Relaxed structures from a DFT study of an adatom of Al on free-standing monolayer 1T-SnSe2

They can include metastable forms and reference structures, such as a clean host or a free molecule. Learned potentials proposed many of the starting structures, and made any amorphous part.

A slab (AlSe72Sn36, charge +2, net moment 1 μB), relaxed in r2SCAN+rVV10:
109
Lattice="22.8928 0 0 -11.4464 19.8258 0 0 0 19" pbc="T T F"
Se 3.904 4.455 7.41
Se 15.176 4.453 7.417
Se 9.538 14.215 7.415
Se 5.718 1.089 7.531
Se 9.541 1.085 7.534
Se 13.363 1.089 7.539
Se 7.65 4.403 7.489
Se 11.431 4.403 7.492
Se 1.896 7.709 7.536
Se 5.732 7.724 7.491
Se 9.54 7.708 7.481
Se 13.348 7.723 7.492
Se 17.182 7.707 7.538
Se 3.804 11.02 7.538
Se 7.622 10.998 7.493
Se 11.456 10.997 7.491
Se 15.275 11.018 7.535
Se 5.718 14.327 7.54
Se 13.36 14.326 7.534
Se 1.838 1.069 7.631
Se 17.24 1.068 7.639
Se -0.062 4.36 7.633
Se 19.139 4.358 7.638
Se -1.908 7.677 7.587
Se -3.811 11.013 7.566
Se -0.003 11.014 7.567
Se -5.719 14.318 7.563
Se -1.906 14.316 7.573
Se 1.906 14.319 7.568
Se -7.657 17.635 7.581
Se -3.814 17.616 7.562
Se 0.003 17.617 7.566
Se 3.843 17.636 7.59
Se 7.638 17.697 7.638
Se 11.437 17.697 7.633
Se 20.984 1.1 7.943
Sn 2.098 3.412 8.94
Sn 16.982 3.411 8.949
Sn 9.539 16.301 8.945
Sn 5.781 3.307 9.069
Sn 9.54 3.302 9.096
Sn 13.298 3.307 9.076
Sn 7.644 6.613 9.067
Sn 11.435 6.614 9.069
Sn 3.849 6.653 9.072
Sn 15.23 6.653 9.076
Sn -5.724 9.929 9.129
Sn 1.91 9.929 9.13
Sn 5.724 9.911 9.099
Sn 9.54 9.897 9.069
Sn 13.355 9.911 9.098
Sn -7.615 13.205 9.126
Sn 3.802 13.205 9.132
Sn 7.608 13.163 9.076
Sn 11.471 13.163 9.073
Sn -3.799 19.816 9.124
Sn -0.015 19.816 9.129
Sn -3.838 6.654 9.163
Sn 0.024 6.654 9.161
Sn -1.907 9.927 9.158
Sn -3.81 13.218 9.151
Sn -0.004 13.218 9.154
Sn -9.508 16.475 9.157
Sn -5.709 16.512 9.152
Sn -1.907 16.514 9.151
Sn 1.895 16.512 9.159
Sn 5.694 16.475 9.165
Sn -7.577 19.82 9.155
Sn 3.763 19.82 9.165
Sn -1.906 3.427 9.305
Sn -11.337 19.762 9.301
Sn 7.524 19.761 9.308
Se 5.724 5.503 10.638
Se 13.355 5.505 10.642
Se 9.541 12.114 10.641
Se 3.817 2.24 10.656
Se 7.624 2.207 10.685
Se 11.453 2.208 10.689
Se 15.261 2.24 10.665
Se 1.944 5.485 10.659
Se 9.539 5.516 10.658
Se 17.136 5.487 10.664
Se -3.833 8.816 10.738
Se 0.019 8.815 10.738
Se 3.819 8.799 10.689
Se 7.642 8.803 10.659
Se 11.438 8.804 10.659
Se 15.26 8.801 10.69
Se -5.727 12.112 10.721
Se -1.908 12.118 10.738
Se 1.912 12.111 10.724
Se 5.734 12.115 10.691
Se 13.346 12.117 10.688
Se -7.634 15.4 10.733
Se -3.812 15.417 10.735
Se -0.004 15.416 10.739
Se 3.82 15.399 10.741
Se 7.667 15.397 10.664
Se 11.414 15.398 10.66
Se -5.708 18.735 10.732
Se -1.908 18.727 10.72
Se 1.893 18.735 10.74
Se -1.906 5.572 10.806
Se -9.479 18.689 10.801
Se 5.666 18.689 10.809
Se 0.042 2.224 11.087
Se 19.041 2.223 11.093
Se 9.541 18.677 11.09
Al 20.989 1.099 11.59

A slab (AlSe72Sn36, charge +2, net moment 1 μB), relaxed in r2SCAN+rVV10:
109
Lattice="22.8928 0 0 -11.4464 19.8258 0 0 0 19" pbc="T T F"
Se 3.908 4.459 7.412
Se 15.175 4.461 7.413
Se 9.543 14.217 7.415
Se 5.721 1.092 7.539
Se 9.541 1.09 7.54
Se 13.361 1.094 7.536
Se 7.652 4.407 7.494
Se 11.431 4.408 7.495
Se 1.899 7.713 7.538
Se 5.735 7.728 7.494
Se 9.542 7.713 7.487
Se 13.349 7.729 7.499
Se 17.183 7.714 7.543
Se 3.806 11.023 7.539
Se 7.625 11.001 7.495
Se 11.46 11.001 7.499
Se 15.277 11.023 7.547
Se 5.721 14.329 7.537
Se 13.364 14.329 7.544
Se 1.843 1.071 7.63
Se 17.241 1.072 7.626
Se -0.059 4.364 7.63
Se 19.141 4.365 7.629
Se -1.905 7.684 7.59
Se -3.809 11.018 7.576
Se -0.002 11.018 7.572
Se -5.717 14.322 7.577
Se -1.906 14.32 7.582
Se 1.906 14.322 7.57
Se -7.653 17.638 7.591
Se -3.814 17.619 7.574
Se 0.002 17.62 7.57
Se 3.843 17.639 7.584
Se 7.642 17.699 7.628
Se 11.444 17.698 7.632
Se 20.989 1.103 7.93
Sn 2.099 3.415 8.938
Sn 16.984 3.415 8.938
Sn 9.542 16.306 8.941
Sn 5.783 3.311 9.075
Sn 9.541 3.307 9.102
Sn 13.3 3.311 9.075
Sn 7.646 6.618 9.072
Sn 11.437 6.618 9.075
Sn 3.851 6.657 9.075
Sn 15.232 6.657 9.079
Sn -5.722 9.932 9.139
Sn 1.912 9.932 9.132
Sn 5.726 9.915 9.101
Sn 9.542 9.901 9.075
Sn 13.357 9.915 9.108
Sn -7.613 13.209 9.14
Sn 3.804 13.209 9.131
Sn 7.61 13.167 9.075
Sn 11.473 13.167 9.08
Sn -3.796 19.82 9.133
Sn -0.013 19.82 9.131
Sn -3.836 6.658 9.163
Sn 0.026 6.658 9.161
Sn -1.905 9.931 9.165
Sn -3.808 13.221 9.164
Sn -0.001 13.221 9.16
Sn -9.506 16.479 9.165
Sn -5.706 16.515 9.166
Sn -1.905 16.518 9.16
Sn 1.897 16.515 9.159
Sn 5.696 16.479 9.158
Sn -7.575 19.824 9.162
Sn 3.765 19.824 9.157
Sn -1.905 3.429 9.296
Sn -11.337 19.766 9.298
Sn 7.527 19.767 9.294
Se 5.725 5.508 10.642
Se 13.358 5.507 10.645
Se 9.54 12.119 10.645
Se 3.816 2.246 10.66
Se 7.627 2.213 10.692
Se 11.457 2.212 10.691
Se 15.267 2.244 10.657
Se 1.945 5.487 10.659
Se 9.541 5.52 10.663
Se 17.139 5.486 10.661
Se -3.83 8.817 10.744
Se 0.022 8.818 10.741
Se 3.821 8.803 10.691
Se 7.643 8.807 10.663
Se 11.438 8.807 10.666
Se 15.262 8.802 10.698
Se -5.724 12.115 10.734
Se -1.903 12.121 10.747
Se 1.916 12.115 10.727
Se 5.736 12.12 10.691
Se 13.346 12.12 10.698
Se -7.633 15.405 10.746
Se -3.808 15.421 10.748
Se 0.001 15.421 10.743
Se 3.824 15.404 10.737
Se 7.668 15.404 10.659
Se 11.413 15.404 10.663
Se -5.707 18.741 10.743
Se -1.904 18.732 10.727
Se 1.898 18.74 10.737
Se -1.904 5.572 10.802
Se -9.481 18.695 10.804
Se 5.67 18.694 10.798
Se 0.04 2.227 11.083
Se 19.041 2.227 11.079
Se 9.541 18.682 11.082
Al 20.986 1.104 11.588

A slab (AlSe72Sn36, net moment 1 μB), relaxed in r2SCAN+rVV10:
109
Lattice="22.8928 0 0 -11.4464 19.8258 0 0 0 19" pbc="T T F"
Se 2.147 1.231 7.694
Se 20.743 1.24 7.718
Se 11.452 17.343 7.703
Se 5.756 1.101 7.96
Se 9.546 1.09 7.984
Se 13.35 1.096 7.991
Se 17.141 1.083 7.974
Se -0.015 4.403 8.006
Se 3.835 4.442 7.96
Se 7.641 4.421 7.96
Se 11.454 4.408 7.976
Se 15.242 4.416 7.967
Se 19.076 4.437 7.97
Se -1.901 7.708 8.002
Se 1.9 7.716 8
Se 5.722 7.714 7.985
Se 9.539 7.712 7.978
Se 13.355 7.704 7.979
Se 17.17 7.717 7.99
Se -3.822 11.02 8.005
Se 0.004 11.024 8.012
Se 3.805 11.021 8.005
Se 7.629 11.016 7.992
Se 11.437 10.999 7.969
Se 15.273 11.014 7.99
Se -5.721 14.317 8.004
Se -1.907 14.318 8.014
Se 1.903 14.31 8.015
Se 5.716 14.323 8.01
Se 9.515 14.283 7.974
Se 13.369 14.29 7.97
Se -7.652 17.63 8.003
Se -3.812 17.618 8.001
Se -0.007 17.622 8.006
Se 3.823 17.616 8.009
Se 7.625 17.632 8.016
Sn -11.443 19.821 8.407
Sn 3.857 0.014 9.528
Sn 1.94 3.34 9.535
Sn 5.752 3.324 9.522
Sn 17.144 3.318 9.532
Sn 20.959 3.336 9.545
Sn 11.443 13.182 9.536
Sn 9.523 16.476 9.548
Sn 13.361 16.479 9.536
Sn 7.649 0.001 9.564
Sn 11.446 0 9.575
Sn 19.035 0.005 9.55
Sn 9.546 3.307 9.555
Sn 13.349 3.305 9.56
Sn -3.824 6.625 9.57
Sn 0.002 6.634 9.592
Sn 3.826 6.628 9.564
Sn 7.637 6.614 9.557
Sn 11.447 6.608 9.554
Sn 15.258 6.611 9.561
Sn -5.724 9.913 9.577
Sn -1.908 9.919 9.587
Sn 1.908 9.92 9.586
Sn 5.723 9.913 9.576
Sn 9.536 9.904 9.563
Sn 13.354 9.905 9.563
Sn -3.814 13.216 9.588
Sn -0.002 13.218 9.595
Sn 3.809 13.213 9.592
Sn 7.619 13.198 9.577
Sn 15.269 13.201 9.572
Sn -5.707 16.512 9.594
Sn -1.906 16.52 9.587
Sn 1.901 16.518 9.592
Sn 5.701 16.506 9.603
Sn 3.796 19.824 9.575
Al -0.005 0.005 10.975
Se 3.823 2.194 11.086
Se 7.618 2.21 11.127
Se 11.452 2.204 11.144
Se 15.262 2.207 11.137
Se 19.097 2.194 11.099
Se -1.917 5.505 11.144
Se 1.923 5.514 11.142
Se 5.727 5.497 11.128
Se 9.542 5.514 11.133
Se 13.352 5.507 11.134
Se 17.167 5.503 11.136
Se 7.64 8.803 11.147
Se 11.44 8.802 11.137
Se 15.266 8.804 11.147
Se 9.547 12.113 11.14
Se 13.343 12.121 11.138
Se -7.654 15.41 11.144
Se 11.46 15.42 11.098
Se -5.725 18.752 11.14
Se -3.824 8.805 11.159
Se 0.008 8.814 11.172
Se 3.812 8.804 11.157
Se -5.729 12.115 11.159
Se -1.911 12.122 11.17
Se 1.906 12.114 11.171
Se 5.726 12.118 11.163
Se -3.808 15.417 11.173
Se -0.009 15.418 11.172
Se 3.815 15.412 11.18
Se 7.63 15.404 11.155
Se -1.912 18.73 11.156
Se 1.906 18.735 11.162
Se 5.719 18.734 11.152
Se -0.006 2.361 11.298
Se -9.405 18.649 11.281
Se 9.401 18.654 11.306

A slab (AlSe72Sn36, net moment 1 μB), relaxed in r2SCAN+rVV10:
109
Lattice="22.8928 0 0 -11.4464 19.8258 0 0 0 19" pbc="T T F"
Se 2.151 1.231 7.698
Se 20.743 1.237 7.715
Se 11.453 17.343 7.7
Se 5.757 1.101 7.968
Se 9.544 1.093 7.995
Se 13.347 1.098 7.995
Se 17.14 1.083 7.971
Se -0.012 4.4 8.005
Se 3.837 4.441 7.967
Se 7.644 4.421 7.974
Se 11.452 4.409 7.991
Se 15.238 4.417 7.972
Se 19.076 4.436 7.967
Se -1.901 7.705 7.996
Se 1.903 7.712 7.999
Se 5.726 7.71 7.993
Se 9.54 7.708 7.991
Se 13.352 7.701 7.989
Se 17.166 7.715 7.989
Se -3.823 11.019 7.998
Se 0.005 11.023 8.003
Se 3.808 11.018 8
Se 7.631 11.012 7.994
Se 11.437 10.995 7.974
Se 15.27 11.011 7.99
Se -5.722 14.317 8
Se -1.908 14.318 8.007
Se 1.902 14.309 8.007
Se 5.717 14.32 8.003
Se 9.517 14.28 7.971
Se 13.369 14.288 7.969
Se -7.652 17.632 8.005
Se -3.814 17.622 8.003
Se -0.009 17.626 8.004
Se 3.822 17.617 8.003
Se 7.625 17.632 8.01
Sn -11.441 19.821 8.406
Sn 3.857 0.014 9.532
Sn 19.035 0.004 9.545
Sn 1.939 3.34 9.54
Sn 5.752 3.323 9.533
Sn 17.144 3.318 9.531
Sn 20.959 3.335 9.543
Sn 11.443 13.181 9.535
Sn 9.523 16.475 9.544
Sn 13.362 16.476 9.535
Sn 7.649 0.001 9.573
Sn 11.445 0 9.58
Sn 9.546 3.307 9.572
Sn 13.349 3.305 9.57
Sn -3.824 6.624 9.566
Sn 0.001 6.633 9.588
Sn 3.826 6.627 9.569
Sn 7.637 6.613 9.571
Sn 11.447 6.607 9.57
Sn 15.258 6.611 9.566
Sn -5.724 9.912 9.573
Sn -1.908 9.918 9.578
Sn 1.907 9.918 9.58
Sn 5.723 9.912 9.578
Sn 9.536 9.903 9.571
Sn 13.355 9.904 9.569
Sn -3.814 13.215 9.581
Sn -0.002 13.217 9.587
Sn 3.809 13.212 9.582
Sn 7.619 13.197 9.573
Sn 15.269 13.199 9.569
Sn -5.707 16.51 9.593
Sn -1.907 16.519 9.584
Sn 1.901 16.517 9.584
Sn 5.701 16.505 9.594
Sn 3.796 19.823 9.573
Al 22.886 0.001 10.975
Se 3.819 2.191 11.093
Se 7.617 2.208 11.14
Se 15.265 2.205 11.139
Se 19.094 2.192 11.095
Se -1.917 5.506 11.142
Se 1.919 5.515 11.144
Se 5.725 5.498 11.139
Se 9.541 5.514 11.149
Se 13.356 5.506 11.145
Se 17.169 5.503 11.135
Se 11.441 8.804 11.148
Se 9.547 12.116 11.14
Se 13.344 12.122 11.138
Se -7.654 15.407 11.143
Se 7.629 15.402 11.149
Se 11.459 15.417 11.095
Se -5.727 18.748 11.144
Se 5.72 18.732 11.146
Se 11.454 2.2 11.155
Se -3.823 8.805 11.153
Se 0.006 8.814 11.166
Se 3.81 8.805 11.157
Se 7.638 8.805 11.156
Se 15.269 8.804 11.15
Se -5.727 12.114 11.154
Se -1.911 12.121 11.162
Se 1.906 12.114 11.163
Se 5.724 12.12 11.159
Se -3.808 15.413 11.17
Se -0.008 15.416 11.165
Se 3.815 15.41 11.171
Se -1.911 18.725 11.159
Se 1.908 18.731 11.16
Se -0.01 2.358 11.3
Se -9.407 18.646 11.281
Se 9.398 18.652 11.302

A slab (AlSe72Sn36, net moment 1 μB), relaxed in r2SCAN+rVV10:
109
Lattice="22.8928 0 0 -11.4464 19.8258 0 0 0 19" pbc="T T F"
Se 2.158 1.235 7.703
Se 20.739 1.239 7.715
Se 11.453 17.346 7.698
Se 5.756 1.098 7.971
Se 9.546 1.091 7.995
Se 13.349 1.095 7.995
Se 17.143 1.088 7.974
Se -0.007 4.409 8.012
Se 3.833 4.444 7.971
Se 7.644 4.423 7.971
Se 11.451 4.41 7.984
Se 15.245 4.421 7.971
Se 19.074 4.442 7.973
Se -1.897 7.709 8.008
Se 1.9 7.713 8.008
Se 5.725 7.712 7.992
Se 9.54 7.706 7.983
Se 13.356 7.702 7.984
Se 17.17 7.716 7.994
Se -3.817 11.024 8.01
Se 0.004 11.025 8.016
Se 3.809 11.024 8.007
Se 7.628 11.015 7.99
Se 11.443 11 7.969
Se 15.274 11.015 7.992
Se -5.717 14.317 8.008
Se -1.908 14.317 8.019
Se 1.906 14.312 8.017
Se 5.717 14.319 8.006
Se 9.522 14.281 7.969
Se 13.371 14.285 7.97
Se -7.646 17.639 8.008
Se -3.814 17.621 8.009
Se -0.005 17.627 8.011
Se 3.821 17.619 8.008
Se 7.633 17.64 8.011
Sn 0.004 -0.002 8.399
Sn 3.858 0.014 9.536
Sn 19.038 0.008 9.546
Sn 1.939 3.34 9.545
Sn 5.751 3.324 9.535
Sn 17.146 3.32 9.536
Sn 20.959 3.339 9.547
Sn 11.446 13.181 9.534
Sn 9.526 16.474 9.542
Sn 13.362 16.476 9.537
Sn 7.649 0.001 9.575
Sn 11.447 0.001 9.582
Sn 15.245 0 9.575
Sn 9.546 3.307 9.565
Sn 13.35 3.306 9.565
Sn -3.823 6.627 9.575
Sn 0.002 6.635 9.598
Sn 3.826 6.628 9.574
Sn 7.637 6.614 9.564
Sn 11.448 6.608 9.563
Sn 15.259 6.613 9.564
Sn -5.723 9.913 9.581
Sn -1.907 9.92 9.593
Sn 1.909 9.921 9.592
Sn 5.724 9.913 9.579
Sn 9.538 9.904 9.563
Sn 13.356 9.904 9.564
Sn -7.622 13.2 9.573
Sn -3.812 13.216 9.593
Sn 0 13.219 9.597
Sn 3.812 13.214 9.591
Sn 7.622 13.198 9.572
Sn -5.707 16.511 9.599
Sn -1.905 16.52 9.594
Sn 1.904 16.519 9.593
Sn 5.705 16.508 9.597
Al 22.887 0.006 10.966
Se 3.818 2.188 11.097
Se 7.621 2.209 11.139
Se 15.267 2.207 11.14
Se 19.091 2.189 11.1
Se -1.915 5.51 11.15
Se 5.729 5.504 11.138
Se 9.541 5.515 11.141
Se 13.356 5.51 11.14
Se 17.167 5.506 11.139
Se 11.444 8.803 11.141
Se 9.55 12.117 11.137
Se 13.343 12.121 11.137
Se -7.652 15.407 11.149
Se 11.455 15.412 11.098
Se -5.728 18.749 11.147
Se 5.726 18.738 11.149
Se 11.452 2.2 11.152
Se 1.92 5.516 11.15
Se -3.822 8.805 11.164
Se 0.006 8.812 11.178
Se 3.817 8.805 11.163
Se 7.639 8.803 11.15
Se 15.264 8.802 11.151
Se -5.727 12.118 11.163
Se -1.909 12.124 11.175
Se 1.909 12.119 11.173
Se 5.727 12.121 11.162
Se -3.81 15.413 11.179
Se -0.004 15.417 11.175
Se 3.818 15.411 11.177
Se 7.637 15.403 11.15
Se -1.909 18.732 11.164
Se 1.91 18.736 11.164
Se -0.004 2.357 11.302
Se -9.406 18.651 11.282
Se 9.402 18.654 11.295

A slab (AlSe72Sn36, charge +1), relaxed in r2SCAN+rVV10:
109
Lattice="22.8928 0 0 -11.4464 19.8258 0 0 0 19" pbc="T T F"
Se 2.153 1.244 7.711
Se 20.739 1.244 7.713
Se 11.446 17.34 7.712
Se 5.752 1.098 7.963
Se 9.547 1.096 7.98
Se 13.349 1.095 7.982
Se 17.142 1.097 7.967
Se 0 4.394 8.013
Se 3.826 4.433 7.964
Se 7.646 4.414 7.954
Se 11.448 4.404 7.964
Se 15.249 4.414 7.957
Se 19.067 4.432 7.967
Se -1.896 7.715 8.005
Se 1.897 7.715 8.005
Se 5.722 7.72 7.981
Se 9.538 7.712 7.964
Se 13.357 7.711 7.964
Se 17.172 7.719 7.982
Se -3.81 11.017 8.006
Se 0.001 11.017 8.018
Se 3.811 11.018 8.007
Se 7.623 11.012 7.981
Se 11.447 10.999 7.955
Se 15.272 11.012 7.981
Se -5.713 14.326 8.003
Se -1.905 14.318 8.017
Se 1.907 14.318 8.018
Se 5.714 14.327 8.006
Se 9.521 14.297 7.965
Se 13.372 14.297 7.964
Se -7.641 17.63 8.011
Se -3.816 17.611 8.003
Se 0.001 17.618 8.006
Se 3.818 17.612 8.006
Se 7.642 17.63 8.015
Sn 0 0.001 8.408
Sn 3.863 0.01 9.537
Sn 19.033 0.01 9.542
Sn 1.94 3.338 9.538
Sn 5.755 3.323 9.522
Sn 9.547 3.308 9.546
Sn 13.347 3.308 9.548
Sn 17.139 3.323 9.526
Sn 20.954 3.339 9.541
Sn 7.638 6.614 9.546
Sn 11.447 6.609 9.541
Sn 15.256 6.614 9.548
Sn 9.538 9.905 9.546
Sn 13.356 9.905 9.546
Sn 11.447 13.181 9.523
Sn 9.525 16.477 9.54
Sn 13.369 16.478 9.538
Sn 7.654 0 9.564
Sn 11.447 0.001 9.571
Sn 15.241 0.001 9.568
Sn -3.826 6.628 9.567
Sn 0.001 6.637 9.597
Sn 3.827 6.628 9.566
Sn -5.723 9.913 9.571
Sn -1.907 9.92 9.592
Sn 1.909 9.92 9.592
Sn 5.724 9.913 9.571
Sn -7.619 13.199 9.565
Sn -3.809 13.214 9.59
Sn 0.001 13.218 9.599
Sn 3.81 13.214 9.592
Sn 7.621 13.198 9.567
Sn -5.698 16.508 9.595
Sn -1.901 16.519 9.591
Sn 1.902 16.519 9.592
Sn 5.699 16.508 9.598
Al 0.001 0.001 10.979
Se 3.809 2.199 11.086
Se 7.627 2.215 11.125
Se 11.447 2.209 11.135
Se 15.267 2.216 11.128
Se 19.085 2.2 11.089
Se -1.918 5.501 11.145
Se 1.92 5.501 11.143
Se 5.732 5.497 11.125
Se 9.54 5.508 11.121
Se 13.353 5.509 11.122
Se 17.162 5.498 11.128
Se 7.637 8.809 11.135
Se 11.447 8.811 11.121
Se 15.257 8.809 11.135
Se 9.553 12.114 11.126
Se 13.342 12.114 11.125
Se -7.641 15.415 11.142
Se 7.642 15.414 11.145
Se 11.448 15.429 11.087
Se -5.722 18.737 11.142
Se 5.724 18.737 11.146
Se -3.82 8.81 11.158
Se 0.001 8.817 11.177
Se 3.822 8.809 11.157
Se -5.727 12.113 11.156
Se -1.91 12.115 11.175
Se 1.911 12.115 11.176
Se 5.729 12.112 11.158
Se -3.811 15.418 11.175
Se 0 15.423 11.175
Se 3.812 15.418 11.178
Se -1.907 18.731 11.156
Se 1.907 18.73 11.158
Se 0.001 2.364 11.288
Se -9.398 18.644 11.286
Se 9.4 18.644 11.289

A slab (AlSe72Sn36, charge -1), relaxed in r2SCAN+rVV10:
109
Lattice="22.8928 0 0 -11.4464 19.8258 0 0 0 19" pbc="T T F"
Se 2.147 1.219 7.679
Se 20.746 1.237 7.727
Se 11.458 17.351 7.685
Se 7.633 4.424 7.945
Se 5.758 1.099 7.95
Se 9.546 1.077 7.975
Se 13.354 1.091 7.987
Se 17.146 1.067 7.979
Se -0.029 4.414 8.011
Se 11.464 4.41 7.964
Se 15.241 4.418 7.963
Se 19.093 4.442 7.977
Se 3.84 4.451 7.954
Se -1.9 7.7 8.01
Se 1.897 7.717 8.001
Se 5.717 7.706 7.973
Se 9.542 7.709 7.963
Se 13.359 7.693 7.969
Se 17.176 7.716 7.991
Se -3.827 11.025 8.009
Se 0.008 11.03 8.016
Se 3.792 11.027 8
Se 7.632 11.021 7.978
Se 11.431 11.001 7.955
Se 15.283 11.018 7.985
Se -5.72 14.307 8.002
Se -1.908 14.316 8.018
Se 1.898 14.3 8.016
Se 5.713 14.322 8.008
Se 9.51 14.272 7.965
Se 13.371 14.285 7.96
Se -7.658 17.634 7.99
Se -3.806 17.621 7.997
Se -0.015 17.623 8.004
Se 3.829 17.618 8.012
Se 7.609 17.639 8.018
Sn -11.438 19.818 8.408
Sn 3.852 0.017 9.516
Sn 1.94 3.341 9.539
Sn 5.749 3.324 9.511
Sn 9.545 3.307 9.542
Sn 17.151 3.314 9.535
Sn 7.636 6.613 9.541
Sn 11.447 6.606 9.542
Sn 9.536 9.903 9.548
Sn 11.441 13.182 9.524
Sn 9.522 16.473 9.549
Sn 13.355 16.478 9.522
Sn 7.646 0.002 9.556
Sn 11.446 -0.001 9.57
Sn 19.041 0.001 9.564
Sn 13.352 3.303 9.552
Sn 20.965 3.333 9.56
Sn -3.821 6.622 9.577
Sn 0.004 6.632 9.6
Sn 3.826 6.627 9.56
Sn 15.261 6.609 9.556
Sn -5.725 9.912 9.577
Sn -1.909 9.918 9.593
Sn 1.907 9.919 9.587
Sn 5.722 9.911 9.566
Sn 13.354 9.904 9.553
Sn -3.818 13.217 9.591
Sn -0.004 13.217 9.599
Sn 3.809 13.212 9.59
Sn 7.619 13.196 9.568
Sn 15.266 13.202 9.567
Sn -5.715 16.515 9.592
Sn -1.91 16.521 9.588
Sn 1.901 16.517 9.592
Sn 5.704 16.504 9.606
Sn 3.799 19.822 9.576
Al 22.883 0.006 10.975
Se 3.844 2.187 11.085
Se 7.614 2.208 11.116
Se 11.459 2.201 11.136
Se 15.253 2.202 11.136
Se 19.101 2.189 11.114
Se 1.931 5.53 11.148
Se 5.731 5.5 11.118
Se 9.544 5.523 11.119
Se 13.35 5.506 11.125
Se 17.165 5.512 11.138
Se 7.651 8.796 11.134
Se 11.432 8.793 11.125
Se 15.27 8.798 11.143
Se 9.546 12.107 11.127
Se 13.341 12.124 11.128
Se -7.67 15.403 11.14
Se 11.473 15.403 11.095
Se -5.727 18.768 11.134
Se -1.917 5.509 11.155
Se -3.834 8.8 11.165
Se 0.017 8.81 11.179
Se 3.81 8.798 11.154
Se -5.734 12.114 11.159
Se -1.912 12.131 11.176
Se 1.906 12.114 11.172
Se 5.729 12.122 11.158
Se -3.805 15.414 11.175
Se -0.018 15.415 11.174
Se 3.821 15.404 11.182
Se 7.62 15.387 11.156
Se -1.914 18.734 11.151
Se 1.905 18.745 11.161
Se 5.714 18.731 11.158
Se -0.012 2.354 11.317
Se -9.408 18.65 11.272
Se 9.402 18.66 11.321

A slab (AlSe72Sn36, charge -1, net moment 2 μB), relaxed in r2SCAN+rVV10:
109
Lattice="22.8928 0 0 -11.4464 19.8258 0 0 0 19" pbc="T T F"
Se 2.143 1.233 7.696
Se 20.751 1.234 7.694
Se 11.447 17.349 7.699
Se 5.763 1.089 7.969
Se 9.539 1.091 7.993
Se 13.353 1.091 7.992
Se 17.13 1.089 7.967
Se 0 4.4 8
Se 3.828 4.442 7.966
Se 7.648 4.413 7.968
Se 11.446 4.41 7.984
Se 15.244 4.413 7.965
Se 19.066 4.442 7.963
Se -1.906 7.711 8
Se 1.906 7.71 8.001
Se 5.718 7.714 7.99
Se 9.544 7.706 7.984
Se 13.348 7.707 7.983
Se 17.175 7.715 7.987
Se -3.813 11.017 8.003
Se 0 11.026 8.012
Se 3.813 11.016 8.005
Se 7.624 11.017 7.993
Se 11.446 10.996 7.971
Se 15.268 11.018 7.992
Se -5.722 14.32 8.008
Se -1.899 14.313 8.015
Se 1.898 14.313 8.015
Se 5.722 14.319 8.007
Se 9.512 14.288 7.972
Se 13.382 14.288 7.972
Se -7.634 17.622 8.008
Se -3.817 17.619 8.009
Se -0.001 17.617 8.008
Se 3.815 17.619 8.007
Se 7.634 17.622 8.006
Sn -11.446 19.823 8.405
Sn 3.856 0.008 9.544
Sn 19.037 0.008 9.541
Sn 1.936 3.333 9.538
Sn 5.748 3.317 9.53
Sn 17.144 3.317 9.527
Sn 20.956 3.333 9.538
Sn 11.447 13.187 9.536
Sn 9.527 16.48 9.544
Sn 13.366 16.48 9.547
Sn 7.649 -0.002 9.575
Sn 11.446 -0.001 9.581
Sn 15.244 -0.002 9.572
Sn 9.544 3.305 9.565
Sn 13.349 3.305 9.563
Sn -3.824 6.623 9.565
Sn 0 6.626 9.592
Sn 3.824 6.623 9.569
Sn 7.635 6.611 9.564
Sn 11.446 6.607 9.563
Sn 15.258 6.611 9.561
Sn -5.724 9.912 9.576
Sn -1.908 9.916 9.585
Sn 1.907 9.916 9.586
Sn 5.723 9.912 9.578
Sn 9.537 9.906 9.566
Sn 13.355 9.906 9.566
Sn -7.622 13.201 9.575
Sn -3.812 13.214 9.59
Sn 0 13.216 9.595
Sn 3.812 13.214 9.59
Sn 7.622 13.201 9.575
Sn -5.707 16.511 9.603
Sn -1.905 16.518 9.593
Sn 1.904 16.518 9.592
Sn 5.707 16.511 9.599
Al 0 0 10.972
Se 3.813 2.202 11.099
Se 7.625 2.205 11.138
Se 15.269 2.205 11.136
Se 19.079 2.202 11.097
Se -1.929 5.507 11.144
Se 1.928 5.506 11.145
Se 5.722 5.5 11.135
Se 9.547 5.51 11.142
Se 13.347 5.51 11.14
Se 17.171 5.499 11.132
Se 11.447 8.8 11.142
Se 9.543 12.117 11.14
Se 13.35 12.116 11.14
Se 11.446 15.421 11.105
Se 11.447 2.207 11.153
Se -3.819 8.799 11.157
Se -0.001 8.813 11.172
Se 3.818 8.8 11.159
Se 7.634 8.807 11.152
Se 15.259 8.806 11.15
Se -5.733 12.114 11.162
Se -1.904 12.115 11.17
Se 1.903 12.116 11.171
Se 5.733 12.115 11.163
Se -7.642 15.4 11.154
Se -3.811 15.416 11.18
Se 0 15.414 11.173
Se 3.812 15.417 11.179
Se 7.641 15.402 11.152
Se -5.713 18.743 11.153
Se -1.914 18.732 11.164
Se 1.915 18.732 11.163
Se 5.713 18.743 11.15
Se 0 2.353 11.3
Se 9.409 18.65 11.304
Se -9.41 18.65 11.306
